Relaxed surfaces of Mo3NbO11 (P21/m)

Miller indices refer to the conventional cell with roughly a = 9.7 Å, b = 5.6 Å, c = 8.9 Å, beta = 111.3°. A slab's termination, or an adsorbate's site, needn't be the most stable one. Unless it was free, the lattice is the bulk crystal's, which may come from another functional.

A (001) slab (6 Mo, 2 Nb and 22 O atoms, net moment 0.3 μB), relaxed in RPBE with the first 18 atoms held:
30
Lattice="5.5989 0 0 0 9.7076 0 0 0 24.0565" pbc="T T F"
O 4.199 0.888 6.092
O 1.4 5.508 6.126
Mo 4.199 0.838 7.792
Mo 1.4 5.607 7.825
O 1.4 7.326 8.409
O 0.056 9.697 8.433
O 2.744 9.697 8.433
O 4.199 2.5 8.498
O 2.841 4.789 8.532
O 5.558 4.789 8.532
Nb 1.4 8.853 9.745
Mo 4.199 4.027 9.823
O 1.4 0.832 10.765
O 0 3.21 10.778
O 2.799 3.21 10.778
O 4.199 5.589 10.792
O 0 8.064 10.778
O 2.799 8.064 10.778
Mo 1.4 2.395 11.758
Nb 4.199 7.278 11.846
O 0.04 1.634 13.042
O 2.759 1.634 13.042
O 1.4 3.923 13.075
O 2.856 6.431 13.145
O 5.543 6.431 13.145
O 4.199 8.805 13.168
Mo 4.199 0.818 13.752
Mo 1.4 5.582 13.785
O 4.199 0.923 15.45
O 1.4 5.525 15.486

A (001) slab with H added as an adsorbate (1 H, 12 Mo, 4 Nb and 44 O atoms, net moment 1.4 μB), relaxed in RPBE with the first 36 atoms held:
61
Lattice="-11.1979 0 0 -5.5989 -9.7076 0 0 0 24.0565" pbc="T T F"
O -12.598 -8.819 6.092
O -6.999 -8.819 6.092
O -9.798 -4.2 6.126
O -4.199 -4.2 6.126
Mo -12.598 -8.87 7.792
Mo -6.999 -8.87 7.792
Mo -9.798 -4.1 7.825
Mo -4.199 -4.1 7.825
O -9.798 -2.382 8.409
O -4.199 -2.382 8.409
O -11.142 -0.011 8.433
O -8.454 -0.011 8.433
O -5.543 -0.011 8.433
O -2.855 -0.011 8.433
O -12.598 -7.208 8.498
O -6.999 -7.208 8.498
O -13.956 -4.918 8.532
O -11.239 -4.918 8.532
O -8.357 -4.918 8.532
O -5.64 -4.918 8.532
Nb -9.798 -0.855 9.745
Nb -4.199 -0.855 9.745
Mo -12.598 -5.681 9.823
Mo -6.999 -5.681 9.823
O -15.397 -8.876 10.765
O -9.798 -8.876 10.765
O -13.997 -6.497 10.778
O -11.198 -6.497 10.778
O -8.398 -6.497 10.778
O -5.599 -6.497 10.778
O -12.598 -4.119 10.792
O -6.999 -4.119 10.792
O -11.198 -1.644 10.778
O -8.398 -1.644 10.778
O -5.599 -1.644 10.778
O -2.799 -1.644 10.778
Mo -15.379 -7.294 11.735
Mo -9.817 -7.295 11.737
Nb -12.598 -2.486 11.791
Nb -6.999 -2.435 11.828
O -14.047 -8.071 13.057
O -11.156 -8.065 13.057
O -8.407 -8.099 13.103
O -5.603 -8.114 13.081
O -9.796 -5.778 13.091
O -4.207 -5.782 13.094
O -2.742 -3.262 13.149
O -11.257 -3.256 13.151
O -8.344 -3.272 13.151
O -5.656 -3.274 13.153
O -7 -0.896 13.16
O -1.394 -0.847 13.199
Mo -12.6 -8.891 13.749
Mo -7.002 -8.894 13.789
Mo -9.8 -4.115 13.789
Mo -4.199 -4.118 13.789
O -12.612 -8.807 15.455
O -9.798 -4.159 15.495
O -4.2 -4.172 15.496
O -7.055 -8.781 15.668
H -6.287 -8.834 16.262

A (001) slab (12 Mo, 4 Nb and 44 O atoms), relaxed in RPBE with the first 36 atoms held:
60
Lattice="-11.1979 0 0 -5.5989 -9.7076 0 0 0 24.0565" pbc="T T F"
O -12.598 -8.819 6.092
O -6.999 -8.819 6.092
O -9.798 -4.2 6.126
O -4.199 -4.2 6.126
Mo -12.598 -8.87 7.792
Mo -6.999 -8.87 7.792
Mo -9.798 -4.1 7.825
Mo -4.199 -4.1 7.825
O -9.798 -2.382 8.409
O -4.199 -2.382 8.409
O -11.142 -0.011 8.433
O -8.454 -0.011 8.433
O -5.543 -0.011 8.433
O -2.855 -0.011 8.433
O -12.598 -7.208 8.498
O -6.999 -7.208 8.498
O -13.956 -4.918 8.532
O -11.239 -4.918 8.532
O -8.357 -4.918 8.532
O -5.64 -4.918 8.532
Nb -9.798 -0.855 9.745
Nb -4.199 -0.855 9.745
Mo -12.598 -5.681 9.823
Mo -6.999 -5.681 9.823
O -15.397 -8.876 10.765
O -9.798 -8.876 10.765
O -13.997 -6.497 10.778
O -11.198 -6.497 10.778
O -8.398 -6.497 10.778
O -5.599 -6.497 10.778
O -12.598 -4.119 10.792
O -6.999 -4.119 10.792
O -11.198 -1.644 10.778
O -8.398 -1.644 10.778
O -5.599 -1.644 10.778
O -2.799 -1.644 10.778
Mo -15.397 -7.314 11.756
Mo -9.798 -7.313 11.754
Nb -6.999 -2.427 11.85
Nb -1.4 -2.425 11.851
O -14.033 -8.072 13.04
O -11.158 -8.076 13.041
O -8.433 -8.072 13.04
O -5.558 -8.073 13.048
O -9.8 -5.789 13.078
O -4.199 -5.787 13.076
O -11.254 -3.277 13.144
O -8.343 -3.279 13.143
O -5.655 -3.277 13.146
O -2.743 -3.277 13.143
O -7 -0.907 13.17
O -1.4 -0.904 13.167
Mo -12.596 -8.89 13.753
Mo -6.998 -8.888 13.755
Mo -9.799 -4.128 13.784
Mo -4.199 -4.127 13.784
O -12.596 -8.774 15.451
O -7.007 -8.778 15.454
O -9.799 -4.181 15.484
O -4.196 -4.181 15.484
